Relaxed structures from a DFT study of an adatom of Ti on free-standing monolayer GaS

They can include metastable forms and reference structures, such as a clean host or a free molecule. Learned potentials proposed many of the starting structures, and made any amorphous part.

A slab (Ga72S72Ti, charge +1, net moment 3 μB), relaxed in HSE06:
145
Lattice="21.5908 0 0 -10.7954 18.6982 0 0 0 21" pbc="T T F"
S 0.02 2.089 7.383
S 17.971 2.09 7.384
S -1.8 5.231 7.395
S -3.603 8.318 7.449
S 0.004 8.319 7.448
S -7.193 14.535 7.448
S 3.593 14.535 7.448
S -8.965 17.641 7.395
S 5.365 17.641 7.396
S 8.996 17.636 7.384
S -5.389 17.659 7.448
S 1.79 17.659 7.449
S 3.602 2.083 7.458
S 7.198 2.081 7.46
S 10.794 2.081 7.46
S 14.389 2.083 7.459
S 1.806 5.195 7.458
S 5.401 5.196 7.462
S 8.996 5.196 7.464
S 12.591 5.196 7.463
S 16.185 5.194 7.46
S 3.601 8.31 7.46
S 7.198 8.31 7.464
S 10.794 8.31 7.464
S 14.39 8.31 7.46
S -5.4 11.426 7.455
S -1.8 11.429 7.452
S 1.8 11.426 7.455
S 5.399 11.424 7.46
S 8.996 11.423 7.463
S 12.592 11.424 7.46
S -3.597 14.542 7.451
S -0.002 14.542 7.451
S 7.199 14.537 7.459
S 10.792 14.537 7.459
S -1.8 17.661 7.455
Ga -1.8 3.136 8.387
Ga -10.778 18.688 8.386
Ga 7.179 18.688 8.386
Ga 7.201 0.002 8.521
Ga 10.79 0.002 8.521
Ga 1.798 3.116 8.502
Ga 5.406 3.122 8.526
Ga 8.996 3.12 8.528
Ga 12.585 3.122 8.526
Ga 16.193 3.116 8.505
Ga -3.599 6.243 8.498
Ga 0 6.243 8.498
Ga 3.608 6.238 8.526
Ga 7.2 6.235 8.531
Ga 10.792 6.235 8.531
Ga 14.384 6.238 8.527
Ga 5.4 9.347 8.528
Ga 8.996 9.345 8.531
Ga 12.591 9.347 8.528
Ga -1.8 9.354 8.514
Ga 1.803 9.352 8.521
Ga 16.189 9.352 8.521
Ga -3.599 12.466 8.518
Ga -0.001 12.466 8.518
Ga 3.597 12.46 8.521
Ga 7.197 12.455 8.526
Ga 10.795 12.455 8.526
Ga 14.394 12.461 8.521
Ga -8.988 15.577 8.497
Ga -5.394 15.579 8.513
Ga -1.8 15.582 8.518
Ga 1.794 15.579 8.513
Ga 5.389 15.576 8.498
Ga 8.995 15.583 8.504
Ga -7.188 18.694 8.498
Ga 3.589 18.694 8.498
Ga -1.8 3.172 10.836
Ga -10.748 18.67 10.836
Ga 7.148 18.67 10.836
Ga 3.61 -0.002 10.961
Ga 7.2 0.002 10.983
Ga 10.791 0.001 10.983
Ga 14.381 -0.001 10.962
Ga 1.847 3.145 10.979
Ga 5.412 3.124 10.988
Ga 8.996 3.119 10.991
Ga 12.579 3.123 10.989
Ga 16.145 3.144 10.981
Ga -3.603 6.244 10.961
Ga 0.004 6.244 10.961
Ga 3.612 6.242 10.988
Ga 7.201 6.235 10.994
Ga 10.791 6.235 10.994
Ga 14.38 6.242 10.989
Ga 5.4 9.348 10.99
Ga 8.996 9.345 10.994
Ga 12.592 9.348 10.991
Ga -1.8 9.353 10.975
Ga 1.802 9.352 10.983
Ga 16.189 9.352 10.983
Ga 7.195 12.449 10.989
Ga 10.796 12.449 10.989
Ga -3.599 12.466 10.981
Ga -0.001 12.466 10.981
Ga 3.597 12.461 10.983
Ga 14.394 12.461 10.983
Ga 8.995 15.527 10.98
Ga -8.989 15.572 10.961
Ga -5.395 15.58 10.975
Ga -1.8 15.582 10.981
Ga 1.795 15.58 10.975
Ga 5.389 15.572 10.962
S -0.062 2.042 11.95
S 18.054 2.041 11.95
S 3.599 2.071 12.049
S -1.8 5.173 12.011
S 1.793 5.199 12.049
S -3.597 8.304 12.043
S -0.003 8.305 12.042
S -1.8 11.425 12.047
S -7.202 14.548 12.043
S -3.601 14.544 12.047
S 0.001 14.544 12.047
S 3.602 14.547 12.042
S 7.19 14.546 12.05
S 10.801 14.546 12.05
S -9.015 17.67 12.011
S -5.404 17.661 12.042
S 1.805 17.66 12.042
S 5.415 17.67 12.012
S 8.996 17.731 11.951
S 7.197 2.076 12.057
S 10.794 2.076 12.057
S 14.392 2.07 12.051
S 5.398 5.194 12.061
S 8.996 5.193 12.061
S 12.594 5.194 12.062
S 16.199 5.198 12.05
S 3.597 8.312 12.057
S 7.196 8.311 12.061
S 10.795 8.311 12.062
S 14.395 8.312 12.058
S -5.398 11.427 12.051
S 1.798 11.427 12.051
S 5.395 11.427 12.057
S 8.996 11.426 12.062
S 12.596 11.427 12.058
S -1.8 17.659 12.051
Ti 19.792 1.04 13.618

A slab (Ga72S72Ti, charge -1, net moment 1 μB), relaxed in r2SCAN+rVV10:
145
Lattice="21.4627 0 0 -10.7314 18.5873 0 0 0 21" pbc="T T F"
S 0.043 2.219 7.739
S 8.77 17.449 7.741
S -8.814 17.491 7.793
S 7.159 2.073 8.11
S 10.746 2.066 8.125
S 14.334 2.065 8.122
S 5.372 5.159 8.109
S 8.957 5.164 8.118
S 12.54 5.16 8.126
S 16.127 5.154 8.135
S -3.569 8.251 8.14
S -0.007 8.254 8.131
S 3.57 8.255 8.11
S 7.161 8.26 8.119
S 10.744 8.258 8.12
S 14.322 8.254 8.137
S 1.778 11.349 8.12
S -5.369 11.364 8.123
S -1.798 11.353 8.135
S 5.359 11.351 8.101
S 8.954 11.36 8.105
S 12.518 11.362 8.117
S 3.559 14.442 8.1
S -3.584 14.458 8.115
S -0.012 14.455 8.122
S 1.781 17.55 8.111
S -1.798 17.555 8.111
S 17.933 2.025 8.211
S 3.563 2.062 8.213
S -1.783 5.151 8.221
S 1.784 5.153 8.214
S 7.153 14.446 8.175
S -7.174 14.469 8.181
S 10.732 14.49 8.206
S 5.351 17.543 8.159
S -5.381 17.569 8.182
Ga 21.424 0.009 8.42
Ga 7.162 0.017 9.2
Ga 14.296 0.003 9.199
Ga -1.647 3.036 9.207
Ga 1.685 3.034 9.21
Ga 5.385 3.109 9.21
Ga 8.952 3.097 9.191
Ga 12.547 3.093 9.198
Ga 16.13 3.092 9.218
Ga 3.595 6.198 9.207
Ga 7.159 6.19 9.188
Ga 10.75 6.192 9.194
Ga 14.34 6.179 9.209
Ga -5.349 9.295 9.207
Ga -1.787 9.283 9.224
Ga 1.778 9.28 9.2
Ga 5.356 9.288 9.182
Ga 8.954 9.296 9.187
Ga 12.532 9.295 9.197
Ga -3.584 12.395 9.202
Ga -0.008 12.386 9.197
Ga 3.57 12.382 9.183
Ga 7.153 12.362 9.191
Ga 10.733 12.386 9.207
Ga 14.303 12.385 9.208
Ga -5.359 15.485 9.219
Ga -1.801 15.491 9.193
Ga 1.784 15.485 9.187
Ga 5.333 15.47 9.204
Ga -8.952 15.623 9.199
Ga 8.932 15.605 9.181
Ga -7.257 18.545 9.195
Ga 7.236 18.504 9.195
Ga -0.004 18.581 9.187
Ga -3.578 6.199 9.28
Ga -0.004 6.218 9.289
Ga 10.504 18.477 10.722
Ga 20.041 2.124 11.475
Ga 7.17 0.018 11.627
Ga 14.272 -0.001 11.627
Ga 5.393 3.115 11.637
Ga 8.958 3.099 11.63
Ga 12.559 3.092 11.637
Ga 16.172 3.089 11.644
Ga 3.599 6.218 11.631
Ga 7.164 6.192 11.627
Ga 10.754 6.191 11.629
Ga 14.353 6.173 11.648
Ga -5.346 9.301 11.643
Ga 1.772 9.283 11.639
Ga 5.358 9.29 11.619
Ga 8.955 9.296 11.626
Ga 12.533 9.293 11.635
Ga -3.584 12.4 11.642
Ga -0.008 12.39 11.632
Ga 3.565 12.377 11.622
Ga 7.144 12.352 11.616
Ga 10.733 12.387 11.635
Ga 14.306 12.389 11.635
Ga 5.318 15.447 11.632
Ga -5.362 15.487 11.647
Ga -1.801 15.493 11.632
Ga 1.779 15.484 11.627
Ga -0.01 18.582 11.623
Ga 1.695 3.087 11.71
Ga -3.5 6.179 11.712
Ga -0.083 6.184 11.718
Ga -1.788 9.287 11.667
Ga -8.958 15.637 11.672
Ga 8.923 15.595 11.667
Ga 7.155 18.449 11.695
Ga -7.242 18.556 11.674
S 17.968 1.974 12.617
S 10.725 14.488 12.646
S 3.587 2.073 12.656
S 7.174 2.074 12.718
S 10.75 2.063 12.694
S 14.344 2.057 12.708
S 16.119 5.141 12.737
S -1.798 5.154 12.719
S 1.827 5.208 12.68
S 5.385 5.173 12.718
S 8.959 5.166 12.699
S 12.535 5.159 12.707
S -3.589 8.296 12.739
S 0.009 8.297 12.747
S 3.586 8.276 12.71
S 7.161 8.264 12.687
S 10.74 8.257 12.701
S 14.318 8.256 12.702
S 5.354 11.343 12.701
S -5.372 11.371 12.716
S -1.794 11.376 12.711
S 1.783 11.359 12.699
S 8.945 11.354 12.711
S 12.517 11.358 12.718
S 3.54 14.424 12.716
S 7.128 14.404 12.652
S -7.165 14.451 12.676
S -3.575 14.462 12.725
S -0.011 14.46 12.699
S 1.76 17.548 12.705
S 5.265 17.5 12.699
S -5.347 17.576 12.669
S -1.79 17.558 12.709
Ti 21.403 0.063 13.036
S 8.626 17.358 13.142
S -8.709 17.453 13.111
S 0.095 2.428 13.261

A slab (Ga72S72Ti, charge -1, net moment 3 μB), relaxed in r2SCAN+rVV10:
145
Lattice="21.4627 0 0 -10.7314 18.5873 0 0 0 21" pbc="T T F"
S 0.001 2.227 7.635
S -8.824 17.471 7.654
S 8.824 17.47 7.651
S 7.134 2.065 7.934
S 10.731 2.062 7.934
S 14.328 2.065 7.932
S 5.361 5.146 7.918
S 16.102 5.147 7.916
S 8.94 5.154 7.925
S 12.522 5.154 7.924
S -3.574 8.265 7.91
S 0 8.268 7.917
S 3.574 8.264 7.911
S 7.15 8.251 7.925
S 10.731 8.25 7.918
S 14.312 8.252 7.924
S -5.365 11.36 7.913
S -1.79 11.362 7.927
S 1.79 11.361 7.927
S 5.365 11.359 7.912
S 8.946 11.353 7.913
S 12.517 11.352 7.913
S -3.578 14.459 7.919
S -0.001 14.462 7.928
S 3.577 14.458 7.917
S -1.795 17.556 7.928
S 1.793 17.557 7.926
S 3.522 2.06 8.047
S 17.941 2.06 8.044
S -1.787 5.161 8.007
S 1.787 5.161 8.007
S -7.164 14.453 7.974
S 7.163 14.452 7.971
S 10.732 14.465 7.976
S -5.381 17.564 7.977
S 5.379 17.564 7.973
Ga 10.73 18.567 8.379
Ga 7.151 0.005 9.018
Ga 14.311 0.005 9.015
Ga 5.351 3.098 9.034
Ga 8.931 3.089 9.003
Ga 12.531 3.09 9.002
Ga 16.112 3.099 9.031
Ga 3.593 6.205 9.011
Ga 7.143 6.18 8.997
Ga 10.731 6.185 8.995
Ga 14.32 6.18 8.995
Ga 17.869 6.205 9.009
Ga -5.356 9.294 8.989
Ga -1.786 9.29 8.998
Ga 1.786 9.289 8.999
Ga 5.356 9.294 8.99
Ga 8.942 9.288 8.99
Ga 12.52 9.288 8.99
Ga -3.581 12.395 8.996
Ga 0 12.394 8.997
Ga 3.581 12.395 8.995
Ga 7.156 12.373 9.001
Ga 10.732 12.379 9.004
Ga 14.306 12.373 9.002
Ga -5.358 15.487 9.019
Ga -1.794 15.491 9.001
Ga 1.794 15.491 8.999
Ga 5.358 15.486 9.015
Ga -8.95 15.565 9.008
Ga 8.95 15.564 9.006
Ga -7.246 18.54 9.033
Ga 7.245 18.54 9.028
Ga -0.001 18.58 9.002
Ga -1.669 3.06 9.076
Ga 1.669 3.061 9.079
Ga 0 6.226 9.05
Ga 0.005 0.591 10.621
Ga 7.156 0 11.447
Ga 14.306 0 11.445
Ga 8.932 3.089 11.442
Ga 12.53 3.089 11.44
Ga -3.585 6.205 11.431
Ga 3.585 6.206 11.433
Ga 7.143 6.18 11.436
Ga 10.731 6.186 11.43
Ga 14.319 6.18 11.434
Ga -5.356 9.294 11.426
Ga -1.784 9.287 11.439
Ga 1.784 9.287 11.44
Ga 5.356 9.295 11.427
Ga 8.942 9.287 11.428
Ga 12.52 9.287 11.428
Ga -3.578 12.392 11.434
Ga 0 12.392 11.432
Ga 3.578 12.392 11.434
Ga 7.151 12.37 11.429
Ga 10.731 12.376 11.435
Ga 14.312 12.37 11.43
Ga -5.355 15.483 11.449
Ga -1.792 15.489 11.44
Ga 1.792 15.489 11.439
Ga 5.354 15.482 11.445
Ga 0 18.578 11.439
Ga 5.347 3.095 11.462
Ga 16.116 3.095 11.459
Ga 0 6.199 11.477
Ga -8.953 15.562 11.481
Ga 8.952 15.562 11.479
Ga -7.251 18.525 11.499
Ga 7.25 18.526 11.495
Ga -1.577 2.904 11.6
Ga 1.576 2.906 11.602
S 3.557 2.036 12.498
S 17.904 2.036 12.497
S 7.152 2.063 12.529
S 10.732 2.061 12.506
S 14.311 2.063 12.526
S -1.827 5.186 12.464
S 1.827 5.189 12.467
S 5.367 5.165 12.529
S 8.944 5.16 12.507
S 12.519 5.16 12.506
S 16.096 5.164 12.527
S -3.583 8.275 12.512
S 0 8.285 12.534
S 3.584 8.276 12.513
S 7.151 8.256 12.494
S 10.731 8.252 12.501
S 14.312 8.256 12.493
S 8.943 11.345 12.511
S 12.52 11.345 12.512
S -5.362 11.351 12.51
S -1.789 11.362 12.502
S 1.789 11.362 12.502
S 5.362 11.352 12.509
S -7.15 14.427 12.479
S -3.567 14.447 12.523
S 3.567 14.447 12.521
S 7.15 14.427 12.477
S 10.731 14.446 12.484
S 0 14.456 12.506
S -5.346 17.548 12.5
S 5.346 17.548 12.495
S -1.782 17.551 12.518
S 1.783 17.551 12.516
S -8.813 17.436 12.802
S 8.809 17.436 12.799
Ti -0.003 0.334 12.991
S 0.001 2.695 13.365

A slab (Ga72S72Ti, charge -1, net moment 1 μB), relaxed in HSE06:
145
Lattice="21.5908 0 0 -10.7954 18.6982 0 0 0 21" pbc="T T F"
S 8.79 17.521 7.67
S 0.037 2.177 7.836
S -8.912 17.608 7.847
S 3.565 14.524 8.048
S 7.185 2.084 8.106
S 10.8 2.079 8.097
S 14.417 2.081 8.09
S 5.393 5.178 8.103
S 9.002 5.188 8.095
S 12.612 5.189 8.094
S 16.226 5.188 8.114
S -3.591 8.303 8.117
S -0.011 8.298 8.118
S 3.582 8.293 8.085
S 7.196 8.296 8.085
S 10.806 8.297 8.082
S 14.408 8.299 8.101
S -5.402 11.433 8.09
S -1.813 11.423 8.106
S 1.779 11.414 8.083
S 5.379 11.401 8.053
S 9.004 11.413 8.058
S 12.598 11.418 8.074
S -0.024 14.544 8.087
S 7.168 14.499 8.067
S -3.617 14.551 8.095
S 10.813 14.555 8.13
S 5.361 17.646 8.071
S -1.824 17.664 8.091
S 1.778 17.659 8.071
S 3.565 2.07 8.238
S 18.049 2.06 8.163
S -1.791 5.184 8.201
S 1.781 5.166 8.225
S -7.223 14.56 8.163
S -5.439 17.68 8.181
Ga 10.664 18.629 8.47
Ga 5.382 9.333 9.138
Ga 9.002 9.339 9.138
Ga 12.606 9.341 9.15
Ga 7.184 12.425 9.12
Ga 10.798 12.448 9.143
Ga 3.585 12.452 9.127
Ga 1.786 15.579 9.135
Ga 5.364 15.562 9.113
Ga 8.962 15.633 9.061
Ga 7.252 18.625 9.098
Ga 3.583 18.696 9.141
Ga 7.191 0.015 9.183
Ga -1.678 3.072 9.228
Ga 5.404 3.122 9.21
Ga 8.997 3.112 9.164
Ga 12.617 3.11 9.158
Ga 16.229 3.109 9.177
Ga 3.607 6.231 9.188
Ga 7.195 6.22 9.159
Ga 10.81 6.222 9.154
Ga 14.423 6.216 9.17
Ga -1.801 9.343 9.192
Ga 1.785 9.337 9.166
Ga -5.385 9.352 9.166
Ga -3.609 12.472 9.166
Ga -0.012 12.463 9.155
Ga 14.387 12.455 9.165
Ga -5.401 15.581 9.199
Ga -1.818 15.586 9.16
Ga -9.018 15.694 9.182
Ga -7.313 18.658 9.219
Ga -0.013 18.694 9.15
Ga 1.695 3.054 9.255
Ga -3.592 6.238 9.251
Ga -0.015 6.253 9.281
Ga 21.311 0.044 10.804
Ga 7.214 0.015 11.635
Ga 20.141 2.253 11.556
Ga 9.009 3.116 11.627
Ga 12.631 3.109 11.62
Ga 16.269 3.112 11.63
Ga 7.204 6.228 11.621
Ga 10.816 6.224 11.614
Ga 14.436 6.211 11.632
Ga 3.623 6.273 11.635
Ga 9.006 9.344 11.599
Ga 12.606 9.341 11.612
Ga -5.384 9.364 11.626
Ga 1.788 9.356 11.628
Ga 5.394 9.352 11.599
Ga 7.188 12.429 11.572
Ga 10.803 12.447 11.597
Ga -3.606 12.479 11.63
Ga -0.005 12.473 11.615
Ga 3.591 12.459 11.589
Ga 14.392 12.457 11.617
Ga -1.808 15.588 11.623
Ga 1.794 15.582 11.598
Ga 5.364 15.55 11.568
Ga 8.981 15.603 11.557
Ga 7.2 18.596 11.601
Ga -0.002 18.695 11.611
Ga 3.582 18.695 11.597
Ga 5.417 3.132 11.662
Ga -3.52 6.237 11.71
Ga -0.088 6.244 11.737
Ga -1.8 9.358 11.66
Ga -5.394 15.584 11.651
Ga -9.009 15.711 11.682
Ga -7.292 18.664 11.718
Ga 1.705 3.136 11.776
S 18.05 1.972 12.621
S 7.181 14.504 12.593
S 10.776 14.55 12.612
S 5.339 17.606 12.64
S 3.606 2.086 12.694
S 7.221 2.086 12.717
S 10.816 2.074 12.676
S 14.43 2.065 12.674
S 5.418 5.214 12.716
S 9.013 5.197 12.683
S 12.61 5.187 12.683
S 16.213 5.177 12.712
S 1.846 5.283 12.695
S 3.614 8.349 12.695
S 7.204 8.318 12.664
S 10.801 8.305 12.672
S 14.401 8.306 12.677
S -3.619 8.367 12.721
S 0.013 8.378 12.735
S -5.406 11.443 12.694
S 1.803 11.446 12.673
S 5.394 11.425 12.66
S 8.996 11.422 12.661
S 12.589 11.418 12.683
S -1.802 11.459 12.692
S -7.207 14.524 12.663
S -3.592 14.55 12.709
S 3.582 14.525 12.661
S -0.001 14.554 12.673
S -5.368 17.677 12.68
S -1.789 17.663 12.694
S 1.789 17.654 12.671
S -1.818 5.259 12.77
S 8.825 17.503 12.855
Ti 0.085 0.183 13.123
S -8.724 17.509 13.151
S 0.075 2.572 13.33

A slab (Ga72S72Ti, charge -1, net moment 3 μB), relaxed in HSE06:
145
Lattice="21.5908 0 0 -10.7954 18.6982 0 0 0 21" pbc="T T F"
S -8.866 17.561 7.648
S 0.001 2.222 7.718
S 8.867 17.562 7.652
S -3.592 8.316 7.94
S 3.592 8.316 7.94
S 7.19 8.3 7.948
S 10.795 8.298 7.939
S 14.401 8.3 7.948
S -5.392 11.426 7.932
S 5.392 11.426 7.932
S 8.996 11.416 7.927
S 12.594 11.416 7.927
S -3.597 14.55 7.94
S 3.597 14.55 7.94
S 7.174 2.083 7.963
S 10.796 2.079 7.963
S 14.417 2.082 7.964
S 5.388 5.18 7.954
S 8.992 5.187 7.952
S 12.599 5.186 7.952
S 16.203 5.18 7.954
S 0 8.319 7.954
S -1.799 11.434 7.952
S 1.799 11.434 7.952
S -7.198 14.532 7.977
S 7.198 14.533 7.979
S 10.795 14.544 7.982
S 0 14.555 7.951
S -5.416 17.675 7.998
S -1.805 17.668 7.953
S 1.806 17.668 7.953
S 5.417 17.675 8.001
S 3.537 2.079 8.081
S 18.054 2.078 8.083
S -1.794 5.191 8.051
S 1.795 5.191 8.05
Ga 10.797 18.623 8.395
Ga 7.19 0.008 9.034
Ga 14.401 0.007 9.035
Ga 8.983 3.111 9.023
Ga 12.608 3.11 9.023
Ga 3.611 6.248 9.038
Ga 7.185 6.22 9.017
Ga 10.796 6.223 9.012
Ga 14.407 6.22 9.016
Ga 17.98 6.248 9.038
Ga 8.995 9.342 9.002
Ga 12.596 9.342 9.001
Ga -5.387 9.352 9.005
Ga -1.796 9.352 9.021
Ga 1.797 9.352 9.021
Ga 5.388 9.352 9.005
Ga 7.197 12.446 9.007
Ga 10.795 12.448 9.004
Ga 14.394 12.446 9.006
Ga -3.602 12.474 9.008
Ga 0 12.475 9.014
Ga 3.602 12.474 9.009
Ga -8.996 15.645 9
Ga -5.393 15.583 9.026
Ga -1.805 15.589 9.015
Ga 1.805 15.589 9.016
Ga 5.392 15.582 9.027
Ga 8.996 15.644 9.002
Ga -7.305 18.651 9.042
Ga 0 18.695 9.02
Ga 7.305 18.65 9.045
Ga -1.683 3.08 9.122
Ga 1.684 3.081 9.121
Ga 5.381 3.119 9.058
Ga 16.21 3.118 9.059
Ga 0.001 6.265 9.085
Ga 0.003 0.582 10.644
Ga 7.191 0.003 11.488
Ga 14.399 0.003 11.489
Ga 5.377 3.12 11.512
Ga 8.984 3.111 11.485
Ga 12.606 3.111 11.486
Ga 16.213 3.12 11.512
Ga 7.187 6.222 11.479
Ga 10.796 6.225 11.472
Ga 14.404 6.223 11.479
Ga -3.61 6.267 11.484
Ga 0.001 6.259 11.537
Ga 3.61 6.266 11.485
Ga 8.996 9.344 11.463
Ga 12.595 9.344 11.463
Ga -5.392 9.361 11.466
Ga -1.797 9.359 11.485
Ga 1.798 9.36 11.486
Ga 5.392 9.361 11.467
Ga 7.195 12.448 11.46
Ga 10.795 12.445 11.459
Ga 14.396 12.448 11.459
Ga -3.603 12.477 11.471
Ga 0 12.478 11.474
Ga 3.602 12.477 11.472
Ga -9.006 15.647 11.499
Ga -5.394 15.584 11.48
Ga -1.805 15.589 11.479
Ga 1.804 15.589 11.479
Ga 5.393 15.583 11.481
Ga 9.005 15.646 11.501
Ga -7.326 18.646 11.53
Ga 7.325 18.646 11.533
Ga 0 18.694 11.481
Ga -1.612 2.99 11.655
Ga 1.611 2.99 11.656
S 3.574 2.053 12.538
S 10.795 2.077 12.541
S 18.016 2.053 12.539
S 8.998 5.194 12.541
S 12.594 5.194 12.541
S -1.845 5.263 12.529
S 1.845 5.262 12.532
S 7.196 8.312 12.526
S 10.796 8.305 12.53
S 14.396 8.312 12.526
S -5.398 11.43 12.537
S -1.802 11.446 12.536
S 1.801 11.447 12.536
S 5.397 11.43 12.538
S 8.997 11.414 12.533
S 12.594 11.415 12.533
S -7.197 14.515 12.499
S -3.594 14.544 12.549
S 3.593 14.543 12.55
S 7.196 14.514 12.5
S 10.796 14.526 12.494
S -0.001 14.554 12.539
S -5.394 17.661 12.52
S -1.797 17.662 12.549
S 1.796 17.662 12.55
S 5.392 17.66 12.521
S 7.193 2.079 12.564
S 14.397 2.079 12.564
S 5.4 5.204 12.566
S 16.191 5.204 12.566
S -3.611 8.347 12.552
S 3.611 8.347 12.553
S 0 8.36 12.574
S -8.875 17.526 12.814
S 8.871 17.525 12.817
Ti -0.003 0.355 13.05
S -0.001 2.754 13.352

A slab (Ga72S72Ti, charge -1, net moment 1 μB), relaxed in HSE06:
145
Lattice="21.5908 0 0 -10.7954 18.6982 0 0 0 21" pbc="T T F"
S 8.79 17.532 7.657
S 0.036 2.176 7.854
S -8.922 17.625 7.856
S 5.378 11.412 8.04
S 9.004 11.424 8.043
S 3.563 14.537 8.034
S 7.162 14.507 8.038
S 5.356 17.659 8.046
S 7.182 2.097 8.1
S 10.799 2.093 8.087
S 14.418 2.095 8.08
S 18.052 2.079 8.148
S 5.391 5.188 8.097
S 9.001 5.2 8.086
S 12.612 5.201 8.083
S 16.227 5.202 8.103
S -3.59 8.316 8.105
S -0.01 8.31 8.109
S 3.581 8.304 8.075
S 7.195 8.307 8.074
S 10.806 8.309 8.07
S 14.409 8.312 8.088
S -5.4 11.446 8.077
S -1.813 11.437 8.095
S 1.779 11.426 8.07
S 12.6 11.429 8.06
S -3.618 14.566 8.085
S -0.025 14.557 8.075
S 10.818 14.564 8.109
S -1.825 17.678 8.082
S 1.776 17.673 8.059
S 3.56 2.082 8.24
S -1.79 5.196 8.194
S 1.78 5.175 8.222
S -7.223 14.573 8.154
S -5.443 17.694 8.175
Ga 10.652 18.628 8.492
Ga 8.959 15.633 9.032
Ga 10.782 0.009 9.14
Ga 14.38 0.01 9.127
Ga 12.617 3.123 9.147
Ga 7.194 6.232 9.15
Ga 10.81 6.235 9.143
Ga 5.382 9.345 9.127
Ga 9.002 9.351 9.124
Ga 12.606 9.353 9.137
Ga 7.184 12.438 9.102
Ga -0.012 12.477 9.143
Ga 3.585 12.465 9.113
Ga 10.799 12.46 9.126
Ga -1.818 15.6 9.149
Ga 1.785 15.593 9.122
Ga 5.365 15.576 9.091
Ga 7.244 18.64 9.073
Ga 7.189 0.028 9.176
Ga -1.681 3.086 9.229
Ga 5.402 3.134 9.207
Ga 8.996 3.125 9.156
Ga 16.231 3.122 9.165
Ga 3.606 6.243 9.181
Ga 14.423 6.229 9.158
Ga -3.592 6.253 9.239
Ga -5.384 9.366 9.154
Ga -1.8 9.357 9.182
Ga 1.786 9.351 9.156
Ga -3.609 12.486 9.155
Ga 14.388 12.467 9.152
Ga -5.401 15.595 9.191
Ga -9.019 15.701 9.175
Ga -7.315 18.67 9.221
Ga 1.694 3.066 9.263
Ga -0.014 6.266 9.274
Ga 21.292 0.076 10.824
Ga 5.369 15.567 11.548
Ga 8.987 15.602 11.523
Ga 7.214 0.028 11.628
Ga 10.795 0.01 11.601
Ga 14.382 0.009 11.583
Ga 20.143 2.287 11.565
Ga 9.009 3.129 11.619
Ga 12.631 3.122 11.609
Ga 16.27 3.127 11.619
Ga 7.205 6.242 11.613
Ga 10.817 6.237 11.603
Ga 14.436 6.225 11.62
Ga 3.626 6.292 11.628
Ga -5.384 9.379 11.613
Ga -1.799 9.373 11.649
Ga 1.79 9.372 11.618
Ga 5.396 9.368 11.588
Ga 9.007 9.357 11.586
Ga 12.607 9.353 11.599
Ga 7.191 12.447 11.556
Ga -7.197 12.469 11.604
Ga -3.605 12.493 11.619
Ga -0.003 12.488 11.603
Ga 3.593 12.474 11.575
Ga 10.806 12.459 11.58
Ga -5.392 15.599 11.643
Ga -1.807 15.603 11.613
Ga 1.796 15.597 11.585
Ga 7.194 18.621 11.569
Ga 5.416 3.146 11.659
Ga -3.522 6.254 11.698
Ga -0.084 6.262 11.731
Ga -9.005 15.719 11.675
Ga -7.295 18.677 11.718
Ga 1.706 3.155 11.782
S 18.046 1.983 12.615
S 5.398 11.443 12.645
S 8.997 11.437 12.645
S 3.588 14.542 12.643
S 7.187 14.525 12.576
S 10.775 14.56 12.598
S 5.348 17.619 12.624
S 3.606 2.1 12.696
S 7.222 2.099 12.71
S 10.817 2.088 12.667
S 14.431 2.077 12.661
S 5.419 5.229 12.709
S 9.015 5.211 12.674
S 12.611 5.201 12.672
S 16.213 5.192 12.701
S 1.851 5.307 12.692
S 7.206 8.333 12.653
S 10.802 8.319 12.659
S 14.402 8.32 12.665
S -3.618 8.383 12.71
S 0.014 8.397 12.726
S 3.617 8.368 12.686
S 12.59 11.43 12.67
S -5.405 11.456 12.683
S -1.801 11.474 12.68
S 1.806 11.464 12.661
S -7.204 14.534 12.653
S -3.59 14.563 12.699
S 0.002 14.569 12.662
S -5.366 17.689 12.674
S -1.786 17.677 12.685
S 1.793 17.668 12.658
S -1.819 5.279 12.761
S 8.866 17.538 12.769
Ti 0.118 0.23 13.137
S -8.718 17.512 13.15
S 0.074 2.617 13.343
